Relaxed crystal structures

Cu4In3Si4BS16 (P-4), relaxed in r2SCAN:
{"group": "P-4", "cell": {"a": 7.673, "c": 9.741}, "sites": [["B", "1a", 0, 0, 0], ["In", "1c", 0.5, 0.5, 0], ["In", "2g", 0, 0.5, 0.5049], ["Cu", "2g", 0, 0.5, -0.0056], ["Cu", "1b", 0, 0, 0.5], ["Cu", "1d", 0.5, 0.5, 0.5], ["Si", "4h", 0.2284, 0.7521, 0.2392], ["S", "4h", 0.2181, 0.9825, 0.1109], ["S", "4h", 0.7686, 0.4927, 0.1379], ["S", "4h", 0.7632, 1.001, 0.6395], ["S", "4h", 0.4712, 0.7394, 0.3492]]}

Cu4ScIn3Si4S16 (P-4), relaxed in r2SCAN:
{"group": "P-4", "cell": {"a": 7.931, "c": 9.731}, "sites": [["Sc", "1a", 0, 0, 0], ["In", "1c", 0.5, 0.5, 0], ["In", "2g", 0, 0.5, 0.4998], ["Cu", "2g", 0, 0.5, 1.0021], ["Cu", "1b", 0, 0, 0.5], ["Cu", "1d", 0.5, 0.5, 0.5], ["Si", "4h", 0.2528, 0.7492, 0.2502], ["S", "4h", 0.2634, 0.975, 0.1325], ["S", "4h", 0.763, 0.4826, 0.1389], ["S", "4h", 0.7646, 0.9783, 0.6375], ["S", "4h", 0.4827, 0.7355, 0.3634]]}

LuAgCu3In3Si4S16 (P-4), relaxed in r2SCAN:
{"group": "P-4", "cell": {"a": 5.654, "c": 19.789}, "sites": [["Ag", "1a", 0, 0, 0], ["Lu", "1c", 0.5, 0.5, 0], ["Cu", "2f", 0.5, 0.5, 0.256], ["In", "2e", 0, 0, 0.2575], ["Cu", "1b", 0, 0, 0.5], ["In", "1d", 0.5, 0.5, 0.5], ["Si", "2g", 0, 0.5, 0.1348], ["Si", "2g", 0, 0.5, 0.6215], ["S", "4h", 0.2244, 0.2713, 0.0785], ["S", "4h", 0.7588, 0.2838, 0.1903], ["S", "4h", 0.7143, 0.7563, 0.3234], ["S", "4h", 0.2566, 0.7849, 0.4335]]}
